Relaxed structures: Fd-3m LiZn(100) on P63/mmc MgMoN2(10-14)

5 cells of LiZn(100) on 2 of MgMoN2(10-14), with [001] along [1-210]; the film is strained by −4.2% and −4.3% in the plane and +7.2% along its normal. The learned potential PET-MAD placed the film on the substrate, for up to three pairs of terminations. DFT then relaxed up to 6 Å on each side of the interface, with the rest of the substrate held and the rest of the film rigid, and the same atoms of each slab alone.

The interface (40 Li, 48 Mg, 48 Mo, 96 N and 40 Zn atoms), relaxed in r2SCAN+rVV10:
272
Lattice="-5.8126 0 0 -2.9063 -14.55 0 0 0 48" pbc="T T F"
N -5.812 -3.052 7.084
N -2.905 -3.052 7.084
Mo -4.357 -1.566 7.088
Mo -1.451 -1.566 7.088
N -7.264 -14.081 7.179
N -4.358 -14.081 7.179
Mg -4.359 -4.707 7.39
Mg -1.453 -4.707 7.39
Mg -7.263 -11.911 7.516
Mg -4.356 -11.911 7.516
N -7.264 -9.63 7.703
N -4.357 -9.63 7.703
N -5.814 -6.344 7.693
N -2.908 -6.344 7.693
Mo -7.264 -7.832 8.164
Mo -4.357 -7.832 8.164
Mo -5.808 -14.347 8.693
Mo -2.902 -14.347 8.693
N -5.811 -12.246 8.948
N -2.904 -12.246 8.948
N -4.356 -1.337 9.024
N -1.45 -1.337 9.024
Mg -5.811 -10.111 9.242
Mg -2.904 -10.111 9.242
Mg -5.81 -2.92 9.293
Mg -2.904 -2.92 9.293
N -4.359 -4.44 9.569
N -1.452 -4.44 9.569
N -5.812 -8.022 9.655
N -2.906 -8.022 9.655
Mo -5.812 -5.925 9.897
Mo -2.906 -5.925 9.897
Mo -7.265 -12.6 10.483
Mo -4.359 -12.6 10.483
N -5.813 -14.103 10.781
N -2.907 -14.103 10.781
N -7.264 -10.525 10.799
N -4.358 -10.525 10.799
Mg -7.265 -8.402 11.129
Mg -4.359 -8.402 11.129
Mg -4.358 -1.116 11.111
Mg -1.452 -1.116 11.111
N -4.36 -6.269 11.389
N -1.454 -6.269 11.389
N -5.812 -2.672 11.408
N -2.905 -2.672 11.408
Mo -4.36 -4.192 11.688
Mo -1.453 -4.192 11.688
Mo -5.813 -10.876 12.296
Mo -2.906 -10.876 12.296
N -7.266 -12.389 12.585
N -4.359 -12.389 12.585
N -5.813 -8.781 12.613
N -2.906 -8.781 12.613
Mg -5.813 -13.932 12.902
Mg -2.906 -13.932 12.902
Mg -5.813 -6.657 12.902
Mg -2.906 -6.657 12.902
N -5.813 -4.533 13.191
N -2.906 -4.533 13.191
N -4.359 -0.926 13.219
N -1.453 -0.926 13.219
Mo -5.813 -2.439 13.508
Mo -2.906 -2.439 13.508
Mo -7.266 -9.134 14.113
Mo -4.359 -9.134 14.113
N -5.813 -10.648 14.402
N -2.906 -10.648 14.402
N -4.359 -7.04 14.431
N -1.453 -7.04 14.431
Mg -7.266 -12.191 14.719
Mg -4.359 -12.191 14.719
Mg -4.359 -4.916 14.719
Mg -1.453 -4.916 14.719
N -5.813 -13.734 15.036
N -2.906 -13.734 15.036
N -4.359 -2.792 15.008
N -1.453 -2.792 15.008
Mo -4.359 -0.698 15.325
Mo -1.453 -0.698 15.325
Mo -5.813 -7.392 15.93
Mo -2.906 -7.392 15.93
N -7.266 -8.906 16.219
N -4.359 -8.906 16.219
N -5.813 -5.298 16.248
N -2.906 -5.298 16.248
Mg -5.813 -10.449 16.536
Mg -2.906 -10.449 16.536
Mg -5.813 -3.174 16.536
Mg -2.906 -3.174 16.536
N -5.813 -1.05 16.825
N -2.906 -1.05 16.825
N -7.266 -11.993 16.853
N -4.359 -11.993 16.853
Mo -5.813 -13.506 17.142
Mo -2.906 -13.506 17.142
Mo -4.359 -5.651 17.748
Mo -1.453 -5.651 17.748
N -5.813 -7.164 18.036
N -2.906 -7.164 18.036
N -4.359 -3.557 18.065
N -1.453 -3.557 18.065
Mg -7.266 -8.708 18.353
Mg -4.359 -8.708 18.353
Mg -4.359 -1.433 18.353
Mg -1.453 -1.433 18.353
N -7.266 -13.859 18.642
N -4.359 -13.859 18.642
N -5.813 -10.251 18.67
N -2.906 -10.251 18.67
Mo -7.266 -11.765 18.959
Mo -4.359 -11.765 18.959
Mo -5.813 -3.909 19.565
Mo -2.906 -3.909 19.565
N -4.359 -5.423 19.853
N -1.453 -5.423 19.853
N -5.813 -1.815 19.882
N -2.906 -1.815 19.882
Mg -5.813 -14.241 20.17
Mg -2.906 -14.241 20.17
Mg -5.813 -6.966 20.17
Mg -2.906 -6.966 20.17
N -5.813 -12.117 20.459
N -2.906 -12.117 20.459
N -7.266 -8.51 20.488
N -4.359 -8.51 20.488
Mo -5.813 -10.023 20.776
Mo -2.906 -10.023 20.776
Mo -4.359 -2.168 21.382
Mo -1.453 -2.168 21.382
N -5.813 -3.681 21.67
N -2.906 -3.681 21.67
N -4.359 -0.074 21.699
N -1.453 -0.074 21.699
Mg -7.266 -12.5 21.988
Mg -4.359 -12.5 21.988
Mg -4.359 -5.225 21.988
Mg -1.453 -5.225 21.988
N -7.266 -10.376 22.276
N -4.359 -10.376 22.276
N -5.813 -6.768 22.305
N -2.906 -6.768 22.305
Mo -7.266 -8.282 22.593
Mo -4.359 -8.282 22.593
Mo -5.812 -0.419 23.19
Mo -2.907 -0.418 23.191
N -5.814 -12.878 23.513
N -2.905 -12.879 23.512
N -4.36 -1.931 23.471
N -1.452 -1.931 23.471
Mg -5.815 -10.751 23.816
Mg -2.905 -10.75 23.814
Mg -5.811 -3.491 23.791
Mg -2.906 -3.492 23.783
N -5.813 -8.634 24.093
N -2.907 -8.632 24.092
N -4.36 -5.048 24.11
N -1.45 -5.047 24.106
Mo -5.812 -6.555 24.41
Mo -2.906 -6.554 24.41
Mo -7.268 -13.227 25.012
Mo -4.359 -13.232 25.009
N -4.357 -11.152 25.339
N -7.272 -11.14 25.34
N -5.812 -0.183 25.282
N -2.908 -0.18 25.286
Mg -4.359 -1.714 25.594
Mg -1.453 -1.715 25.583
Mg -7.268 -9.052 25.701
Mg -4.362 -9.039 25.694
N -4.363 -6.891 25.932
N -1.448 -6.893 25.913
N -5.808 -3.273 25.888
N -2.909 -3.275 25.859
Mo -4.358 -4.797 26.207
Mo -1.448 -4.797 26.203
Mo -5.806 -11.465 26.821
Mo -2.918 -11.468 26.817
N -7.273 -12.968 27.124
N -4.356 -12.975 27.103
N -5.814 -9.433 27.183
N -2.914 -9.419 27.181
Mg -5.818 -14.521 27.448
Mg -2.902 -14.53 27.425
Mg -5.851 -7.316 27.446
Mg -2.871 -7.317 27.407
N -5.819 -5.11 27.718
N -2.894 -5.106 27.657
N -4.357 -1.521 27.699
N -1.453 -1.521 27.685
Mo -5.801 -3.036 27.922
Mo -2.91 -3.028 27.879
Li -7.269 -9.634 28.505
Zn -4.368 -9.733 28.606
Li -4.29 -5.607 28.901
Li -4.374 -12.645 29.018
Li -1.51 -4.894 29.058
Zn -7.223 -12.593 29.175
Li -4.367 -1.173 29.597
Zn -1.479 -1.253 29.665
Zn -1.55 -7.094 29.924
Zn -4.189 -3.664 30.13
Zn -2.937 -11.153 30.596
Li -5.727 -11.076 30.613
Zn -5.775 -14.01 30.844
Li -3.193 -8.524 30.798
Li -2.943 -14.007 30.921
Zn -5.664 -8.462 30.867
Li -5.756 -5.454 31.267
Zn -2.891 -5.452 31.294
Zn -5.926 -2.538 31.275
Li -2.69 -2.49 31.468
Li -7.249 -12.579 32.501
Zn -7.279 -9.824 32.495
Zn -4.396 -12.598 32.571
Zn -4.35 -0.912 32.62
Li -4.337 -9.901 32.666
Li -1.426 -7.054 32.66
Zn -4.322 -7.034 32.708
Li -1.429 -0.812 32.668
Li -4.356 -3.979 32.821
Zn -1.403 -4.055 32.883
Li -5.812 -14.089 34.25
Li -5.799 -2.417 34.214
Zn -2.887 -14.068 34.268
Li -2.87 -11.255 34.292
Zn -5.799 -11.248 34.296
Li -5.812 -8.418 34.295
Zn -2.881 -8.416 34.308
Zn -5.775 -5.517 34.321
Li -2.904 -5.511 34.281
Zn -2.879 -2.452 34.276
Zn -7.247 -12.707 35.868
Li -4.341 -12.709 35.872
Li -7.247 -9.798 35.872
Zn -4.341 -9.797 35.868
Li -4.341 -6.888 35.872
Zn -1.435 -6.887 35.868
Zn -4.341 -3.977 35.868
Li -1.434 -3.978 35.872
Li -4.341 -1.069 35.872
Zn -1.435 -1.067 35.868
Li -2.887 -14.162 37.412
Li -5.793 -11.252 37.412
Li -2.887 -8.342 37.412
Li -5.793 -5.432 37.412
Li -2.887 -2.522 37.412
Zn -5.794 -14.161 37.463
Zn -2.888 -11.251 37.463
Zn -5.794 -8.341 37.463
Zn -2.888 -5.431 37.463
Zn -5.794 -2.521 37.463
Li -7.25 -12.707 39.025
Li -4.343 -9.797 39.025
Li -1.437 -6.887 39.025
Li -4.343 -3.977 39.025
Li -1.437 -1.067 39.025
Zn -4.342 -12.706 39.087
Zn -7.248 -9.796 39.087
Zn -4.342 -6.885 39.087
Zn -1.436 -3.975 39.087
Zn -4.342 -1.065 39.087
Zn -2.891 -14.162 40.534
Zn -5.797 -11.252 40.534
Zn -2.891 -8.342 40.534
Zn -5.797 -5.432 40.534
Zn -2.891 -2.522 40.534
Li -5.8 -14.16 41.002
Li -2.893 -11.25 41.002
Li -5.8 -8.34 41.002
Li -2.893 -5.43 41.002
Li -5.8 -2.52 41.002

The strained slab of Fd-3m LiZn(100) alone (40 Li and 40 Zn atoms), relaxed in r2SCAN+rVV10:
80
Lattice="-5.8126 0 0 -2.9063 -14.55 0 0 0 25.6" pbc="T T F"
Li -4.346 -12.716 6.838
Li -7.252 -9.806 6.838
Li -4.346 -6.896 6.838
Li -1.439 -3.987 6.838
Li -4.346 -1.077 6.838
Zn -7.251 -12.717 7.339
Zn -4.345 -9.807 7.339
Zn -1.439 -6.897 7.339
Zn -4.345 -3.987 7.339
Zn -1.439 -1.077 7.339
Zn -5.798 -14.172 8.763
Li -2.892 -14.172 8.846
Li -5.798 -11.262 8.846
Zn -2.892 -11.262 8.763
Zn -5.798 -8.352 8.763
Li -2.892 -8.352 8.846
Li -5.798 -5.442 8.846
Zn -2.892 -5.442 8.763
Zn -5.798 -2.532 8.763
Li -2.892 -2.532 8.846
Zn -4.345 -12.717 10.426
Zn -7.251 -9.807 10.426
Zn -4.345 -6.897 10.426
Zn -1.438 -3.987 10.426
Zn -4.345 -1.077 10.426
Li -7.251 -12.717 10.468
Li -4.345 -9.807 10.468
Li -1.438 -6.897 10.468
Li -4.345 -3.987 10.468
Li -1.438 -1.077 10.468
Li -5.798 -14.173 12.022
Zn -2.891 -14.173 12.037
Zn -5.797 -11.263 12.037
Li -2.891 -11.263 12.022
Li -5.798 -8.353 12.022
Zn -2.891 -8.353 12.037
Zn -5.797 -5.443 12.037
Li -2.891 -5.443 12.022
Li -5.798 -2.533 12.022
Zn -2.891 -2.533 12.037
Zn -7.25 -12.718 13.583
Li -4.344 -12.719 13.588
Li -7.25 -9.809 13.588
Zn -4.344 -9.808 13.583
Li -4.344 -6.899 13.588
Zn -1.438 -6.898 13.583
Zn -4.344 -3.988 13.583
Li -1.437 -3.989 13.588
Li -4.344 -1.079 13.588
Zn -1.438 -1.078 13.583
Li -2.89 -14.173 15.127
Li -5.796 -11.263 15.127
Li -2.89 -8.353 15.127
Li -5.796 -5.443 15.127
Li -2.89 -2.533 15.127
Zn -5.797 -14.172 15.179
Zn -2.891 -11.262 15.179
Zn -5.797 -8.352 15.179
Zn -2.891 -5.442 15.179
Zn -5.797 -2.532 15.179
Li -7.253 -12.718 16.74
Li -4.346 -9.808 16.74
Li -1.44 -6.898 16.74
Li -4.346 -3.988 16.74
Li -1.44 -1.078 16.74
Zn -4.345 -12.716 16.802
Zn -7.251 -9.806 16.802
Zn -4.345 -6.896 16.802
Zn -1.439 -3.986 16.802
Zn -4.345 -1.076 16.802
Zn -2.894 -14.172 18.249
Zn -5.8 -11.262 18.249
Zn -2.894 -8.352 18.249
Zn -5.8 -5.442 18.249
Zn -2.894 -2.532 18.249
Li -5.803 -14.171 18.717
Li -2.896 -11.261 18.717
Li -5.803 -8.351 18.717
Li -2.896 -5.441 18.717
Li -5.803 -2.53 18.717

The interface (40 Li, 48 Mg, 48 Mo, 96 N and 40 Zn atoms), relaxed in r2SCAN+rVV10:
272
Lattice="-5.8126 0 0 -2.9063 -14.55 0 0 0 48" pbc="T T F"
Mg -5.811 -6.731 6.62
Mg -2.905 -6.731 6.62
N -5.812 -11.215 6.934
N -2.905 -11.215 6.934
N -7.265 -8.14 6.936
N -4.359 -8.14 6.936
Mo -5.81 -9.556 7.469
Mo -2.904 -9.556 7.469
N -5.812 -3.016 8.141
N -2.905 -3.016 8.141
Mo -4.357 -1.565 8.133
Mo -1.451 -1.565 8.133
N -7.265 -14.171 8.236
N -4.359 -14.171 8.236
Mg -7.264 -12.053 8.227
Mg -4.358 -12.053 8.227
Mg -4.359 -4.559 8.406
Mg -1.452 -4.559 8.406
N -5.812 -6.142 8.778
N -2.906 -6.142 8.778
N -7.266 -9.748 8.941
N -4.359 -9.748 8.941
Mo -7.265 -7.626 9.164
Mo -4.358 -7.626 9.164
Mo -5.809 -14.369 9.757
Mo -2.903 -14.369 9.757
N -5.811 -12.305 10.003
N -2.904 -12.305 10.003
N -4.356 -1.351 10.081
N -1.45 -1.351 10.081
Mg -5.812 -10.198 10.354
Mg -2.906 -10.198 10.354
Mg -5.81 -2.91 10.364
Mg -2.904 -2.91 10.364
N -5.813 -7.984 10.641
N -2.906 -7.984 10.641
N -4.358 -4.422 10.631
N -1.452 -4.422 10.631
Mo -5.813 -5.919 10.922
Mo -2.906 -5.919 10.922
Mo -7.265 -12.624 11.527
Mo -4.359 -12.624 11.527
N -5.814 -14.126 11.84
N -2.908 -14.126 11.84
N -7.265 -10.529 11.873
N -4.359 -10.529 11.873
Mg -7.266 -8.399 12.147
Mg -4.359 -8.399 12.147
Mg -4.359 -1.124 12.147
Mg -1.453 -1.124 12.147
N -4.359 -6.275 12.435
N -1.453 -6.275 12.435
N -5.813 -2.667 12.464
N -2.906 -2.667 12.464
Mo -4.359 -4.181 12.753
Mo -1.453 -4.181 12.753
Mo -5.813 -10.876 13.358
Mo -2.906 -10.876 13.358
N -7.266 -12.389 13.647
N -4.359 -12.389 13.647
N -5.813 -8.781 13.675
N -2.906 -8.781 13.675
Mg -5.813 -13.932 13.964
Mg -2.906 -13.932 13.964
Mg -5.813 -6.657 13.964
Mg -2.906 -6.657 13.964
N -5.813 -4.533 14.252
N -2.906 -4.533 14.252
N -4.359 -0.926 14.281
N -1.453 -0.926 14.281
Mo -5.813 -2.439 14.57
Mo -2.906 -2.439 14.57
Mo -7.266 -9.134 15.175
Mo -4.359 -9.134 15.175
N -5.813 -10.648 15.464
N -2.906 -10.648 15.464
N -4.359 -7.04 15.493
N -1.453 -7.04 15.493
Mg -7.266 -12.191 15.781
Mg -4.359 -12.191 15.781
Mg -4.359 -4.916 15.781
Mg -1.453 -4.916 15.781
N -5.813 -13.734 16.098
N -2.906 -13.734 16.098
N -4.359 -2.792 16.07
N -1.453 -2.792 16.07
Mo -4.359 -0.698 16.387
Mo -1.453 -0.698 16.387
Mo -5.813 -7.392 16.992
Mo -2.906 -7.392 16.992
N -7.266 -8.906 17.281
N -4.359 -8.906 17.281
N -5.813 -5.298 17.31
N -2.906 -5.298 17.31
Mg -5.813 -10.449 17.598
Mg -2.906 -10.449 17.598
Mg -5.813 -3.174 17.598
Mg -2.906 -3.174 17.598
N -7.266 -11.993 17.915
N -4.359 -11.993 17.915
N -5.813 -1.05 17.887
N -2.906 -1.05 17.887
Mo -5.813 -13.506 18.204
Mo -2.906 -13.506 18.204
Mo -4.359 -5.651 18.81
Mo -1.453 -5.651 18.81
N -5.813 -7.164 19.098
N -2.906 -7.164 19.098
N -4.359 -3.557 19.127
N -1.453 -3.557 19.127
Mg -7.266 -8.708 19.415
Mg -4.359 -8.708 19.415
Mg -4.359 -1.433 19.415
Mg -1.453 -1.433 19.415
N -7.266 -13.859 19.704
N -4.359 -13.859 19.704
N -5.813 -10.251 19.733
N -2.906 -10.251 19.733
Mo -7.266 -11.765 20.021
Mo -4.359 -11.765 20.021
Mo -5.813 -3.909 20.627
Mo -2.906 -3.909 20.627
N -4.359 -5.423 20.915
N -1.453 -5.423 20.915
N -5.813 -1.815 20.944
N -2.906 -1.815 20.944
Mg -5.813 -14.241 21.232
Mg -2.906 -14.241 21.232
Mg -5.813 -6.966 21.232
Mg -2.906 -6.966 21.232
N -5.813 -12.117 21.521
N -2.906 -12.117 21.521
N -7.266 -8.51 21.55
N -4.359 -8.51 21.55
Mo -5.813 -10.023 21.838
Mo -2.906 -10.023 21.838
Mo -4.359 -2.168 22.444
Mo -1.453 -2.168 22.444
N -5.813 -3.681 22.732
N -2.906 -3.681 22.732
N -4.359 -0.074 22.761
N -1.453 -0.074 22.761
Mg -4.359 -5.221 23.035
Mg -1.455 -5.22 23.034
Mg -7.266 -12.508 23.06
Mg -4.36 -12.508 23.06
N -7.266 -10.372 23.33
N -4.36 -10.373 23.33
N -5.813 -6.771 23.347
N -2.906 -6.772 23.349
Mo -7.266 -8.282 23.64
Mo -4.359 -8.282 23.64
Mo -5.813 -0.423 24.265
Mo -2.907 -0.425 24.273
N -5.814 -12.896 24.594
N -2.907 -12.893 24.591
N -4.362 -1.93 24.554
N -1.452 -1.932 24.555
Mg -5.811 -10.764 24.862
Mg -2.906 -10.764 24.862
Mg -5.811 -3.455 24.868
Mg -2.912 -3.449 24.869
N -5.812 -8.625 25.125
N -2.906 -8.63 25.13
N -4.358 -5.019 25.154
N -1.459 -5.015 25.158
Mo -5.812 -6.542 25.44
Mo -2.908 -6.543 25.444
Mo -7.269 -13.243 26.101
Mo -4.359 -13.244 26.098
N -7.26 -11.144 26.371
N -4.362 -11.14 26.372
N -5.815 -0.195 26.374
N -2.907 -0.199 26.396
Mg -7.263 -9.031 26.68
Mg -4.359 -9.035 26.691
Mg -4.373 -1.719 26.747
Mg -1.445 -1.721 26.747
N -4.353 -6.882 26.917
N -1.462 -6.863 26.939
N -5.812 -3.313 27.049
N -2.918 -3.266 27.016
Mo -4.369 -4.806 27.203
Mo -1.443 -4.784 27.177
Mo -2.908 -11.422 27.841
Mo -5.812 -11.434 27.859
N -5.806 -9.345 28.135
N -7.286 -12.91 28.176
N -4.346 -12.929 28.168
N -2.903 -9.385 28.156
Li -5.819 -14.239 28.412
Mg -5.806 -7.283 28.362
Mg -2.92 -7.319 28.408
Zn -2.868 -14.309 28.984
Li -5.784 -3.122 29.017
Zn -2.957 -3.125 29.05
Li -4.371 -9.544 29.42
Zn -7.244 -9.532 29.546
Li -7.261 -12.343 30.045
Zn -4.378 -5.475 29.964
Zn -4.323 -12.221 30.132
Li -1.586 -5.432 30.075
Zn -4.346 -1.436 30.591
Li -1.426 -1.51 30.713
Li -5.872 -7.628 31.238
Zn -2.974 -7.529 31.211
Zn -5.875 -10.635 31.377
Li -2.889 -10.54 31.4
Zn -2.935 -13.803 31.543
Zn -5.814 -4.108 31.537
Li -3.033 -3.811 31.45
Li -5.823 -13.804 31.632
Li -4.375 -5.95 32.81
Zn -1.537 -5.896 32.833
Li -7.305 -9.006 32.917
Zn -4.387 -9.022 32.911
Zn -7.281 -12.105 33.031
Li -4.366 -12.045 32.986
Li -4.409 -0.473 33.205
Zn -4.485 -3.034 33.31
Li -1.495 -2.994 33.3
Zn -1.398 -0.326 33.348
Li -2.943 -7.502 34.536
Li -5.847 -10.465 34.585
Zn -2.941 -10.456 34.637
Zn -5.83 -7.52 34.574
Li -5.889 -4.707 34.692
Zn -2.952 -4.657 34.707
Zn -5.852 -13.375 34.758
Li -2.904 -13.328 34.777
Zn -5.86 -1.724 34.946
Li -2.945 -1.707 34.901
Li -7.308 -11.911 36.314
Zn -4.402 -11.91 36.309
Zn -7.308 -9 36.309
Li -4.402 -9.001 36.314
Zn -4.402 -6.09 36.309
Li -1.495 -6.091 36.314
Li -4.402 -3.181 36.314
Zn -1.496 -3.18 36.309
Zn -4.402 -0.27 36.309
Li -1.495 -0.271 36.314
Li -5.854 -13.365 37.853
Zn -2.949 -13.364 37.905
Zn -5.855 -10.454 37.905
Li -2.948 -10.455 37.853
Li -5.854 -7.545 37.853
Zn -2.949 -7.544 37.905
Zn -5.855 -4.634 37.905
Li -2.948 -4.635 37.853
Li -5.855 -1.725 37.853
Zn -2.949 -1.724 37.905
Zn -7.309 -11.908 39.528
Li -4.404 -11.91 39.466
Li -7.311 -9 39.466
Zn -4.403 -8.998 39.528
Li -4.404 -6.09 39.466
Zn -1.497 -6.088 39.528
Zn -4.403 -3.178 39.528
Li -1.498 -3.18 39.466
Li -4.404 -0.27 39.466
Zn -1.497 -0.268 39.528
Zn -5.858 -13.364 40.975
Zn -2.952 -10.454 40.975
Zn -5.858 -7.545 40.975
Zn -2.952 -4.635 40.975
Zn -5.858 -1.724 40.975
Li -2.954 -13.363 41.443
Li -5.861 -10.453 41.443
Li -2.954 -7.543 41.443
Li -5.861 -4.633 41.443
Li -2.954 -1.723 41.443
